Relaxed surfaces of GeTc4Si (P4/mmm)

Miller indices refer to the conventional cell with roughly a = 3.0 Å, c = 9.2 Å. A slab's termination, or an adsorbate's site, needn't be the most stable one. Unless it was free, the lattice is the bulk crystal's, which may come from another functional.

A (001) slab (4 Ge, 4 Si and 16 Tc atoms), relaxed in PBEsol:
24
Lattice="4.1386 0 0 0 4.1386 0 0 0 33.2335" pbc="T T F"
Ge 0 0 7.432
Tc 2.069 0 8.83
Tc 0 2.069 8.83
Tc 2.069 2.069 10.39
Tc 0 0 10.463
Si 2.069 0 11.906
Si 0 2.069 11.906
Tc 0 0 13.4
Tc 2.069 2.069 13.386
Tc 2.069 0 15.069
Tc 0 2.069 15.069
Ge 0 0 16.618
Ge 2.069 2.069 16.616
Tc 2.069 0 18.165
Tc 0 2.069 18.165
Tc 0 0 19.848
Tc 2.069 2.069 19.834
Si 2.069 0 21.328
Si 0 2.069 21.328
Tc 0 0 22.843
Tc 2.069 2.069 22.771
Tc 2.069 0 24.404
Tc 0 2.069 24.404
Ge 2.069 2.069 25.801

A (001) slab (2 Ge, 2 Si and 8 Tc atoms), relaxed in PBEsol with the first 6 atoms held:
12
Lattice="2.9265 0 0 0 2.9265 0 0 0 31.6798" pbc="T T F"
Si 1.463 1.463 11.918
Tc 0 0 13.385
Tc 1.463 1.463 15.063
Ge 0 0 16.617
Tc 1.463 1.463 18.17
Tc 0 0 19.849
Ge 0 0 6.988
Tc 1.463 1.463 8.821
Tc 0 0 10.449
Si 1.463 1.463 21.277
Tc 0 0 22.845
Tc 1.463 1.463 24.333

A (103) slab (5 Ge, 5 Si and 20 Tc atoms), relaxed in PBEsol:
30
Lattice="2.9265 0 0 0 12.8599 0 0 0 23.1297" pbc="T T F"
Ge 0 8.791 6.997
Si 1.463 2.343 7.257
Tc 0 4.399 7.319
Tc 1.463 6.601 7.362
Tc 1.463 10.898 7.375
Tc 0 0.239 7.463
Ge 0 6.894 9.344
Si 1.463 0.433 9.399
Tc 0 2.507 9.424
Tc 1.463 4.695 9.422
Tc 1.463 9.008 9.425
Tc 0 11.183 9.494
Tc 0 0.519 11.508
Tc 1.463 7.002 11.518
Tc 1.463 2.735 11.612
Ge 0 4.868 11.565
Tc 0 9.218 11.622
Si 1.463 11.298 11.565
Tc 0 11.413 13.635
Tc 1.463 0.728 13.705
Tc 1.463 5.042 13.707
Tc 0 7.23 13.706
Si 1.463 9.304 13.731
Ge 0 2.843 13.785
Tc 0 9.497 15.667
Tc 1.463 3.135 15.768
Tc 0 5.338 15.811
Tc 1.463 11.698 15.754
Si 1.463 7.394 15.873
Ge 0 0.946 16.132

A (110) slab (6 Ge, 6 Si and 24 Tc atoms), relaxed in PBEsol:
36
Lattice="4.1386 0 0 0 9.3968 0 0 0 24.7866" pbc="T T F"
Ge 2.069 0 6.858
Si 0 4.698 7.057
Tc 0 1.63 7.315
Tc 0 7.767 7.315
Tc 2.069 3.215 7.361
Tc 2.069 6.182 7.361
Ge 0 0 9.2
Tc 2.069 1.558 9.291
Tc 0 3.219 9.321
Si 2.069 4.698 9.289
Tc 0 6.178 9.321
Tc 2.069 7.839 9.291
Tc 0 1.535 11.347
Tc 0 7.861 11.347
Ge 2.069 0 11.35
Tc 2.069 3.217 11.358
Si 0 4.698 11.375
Tc 2.069 6.18 11.358
Ge 0 0 13.436
Tc 2.069 1.535 13.44
Tc 0 3.217 13.429
Si 2.069 4.698 13.411
Tc 0 6.18 13.429
Tc 2.069 7.861 13.44
Tc 0 1.558 15.495
Tc 2.069 3.219 15.465
Si 0 4.698 15.498
Tc 2.069 6.178 15.465
Tc 0 7.839 15.495
Ge 2.069 0 15.587
Tc 0 3.215 17.425
Tc 0 6.182 17.425
Tc 2.069 1.63 17.472
Tc 2.069 7.767 17.472
Si 2.069 4.698 17.729
Ge 0 0 17.929

A (102) slab (10 Ge, 10 Si and 40 Tc atoms), relaxed in PBEsol:
60
Lattice="5.8529 0 0 0 11.0705 0 0 0 26.86" pbc="T T F"
Si 1.463 3.022 7.494
Tc 2.945 1.075 7.88
Tc 5.834 1.075 7.88
Ge 0.033 7.895 8.132
Ge 2.894 7.895 8.132
Tc 1.463 10.046 8.17
Tc 4.39 9.974 8.18
Tc 1.463 5.871 8.923
Tc 4.39 5.88 8.974
Tc 2.948 3.72 9.297
Tc 5.831 3.72 9.297
Si 1.463 1.654 9.733
Si 4.39 1.725 9.689
Tc 2.927 10.683 10.201
Tc 5.852 10.683 10.201
Tc 1.463 8.524 10.524
Tc 4.39 8.532 10.535
Ge 0.004 6.453 10.866
Ge 2.922 6.453 10.866
Tc 1.463 4.338 11.36
Tc 4.39 4.342 11.401
Tc 0.001 2.151 11.743
Tc 2.925 2.151 11.743
Si 1.463 0.12 12.212
Si 4.39 0.133 12.203
Tc 2.928 9.153 12.643
Tc 5.852 9.153 12.643
Tc 1.463 6.967 12.975
Tc 4.39 6.963 12.985
Ge 0 4.882 13.43
Ge 2.926 4.882 13.43
Tc 1.463 2.8 13.875
Tc 4.39 2.796 13.885
Tc 0.001 0.611 14.217
Tc 2.925 0.611 14.217
Si 4.39 9.643 14.648
Si 1.463 9.63 14.657
Tc 2.928 7.613 15.117
Tc 5.852 7.613 15.117
Tc 1.463 5.422 15.459
Tc 4.39 5.426 15.5
Ge 2.931 3.31 15.994
Ge 5.849 3.31 15.994
Tc 1.463 1.231 16.325
Tc 4.39 1.239 16.336
Tc 0.001 10.15 16.659
Tc 2.926 10.15 16.659
Si 4.39 8.109 17.127
Si 1.463 8.039 17.171
Tc 0.022 6.044 17.563
Tc 2.905 6.044 17.563
Tc 1.463 3.884 17.886
Tc 4.39 3.892 17.938
Ge 2.959 1.868 18.728
Ge 5.82 1.868 18.728
Tc 4.39 10.788 18.69
Tc 1.463 10.86 18.68
Tc 0.019 8.688 18.98
Tc 2.908 8.688 18.98
Si 4.39 6.741 19.366
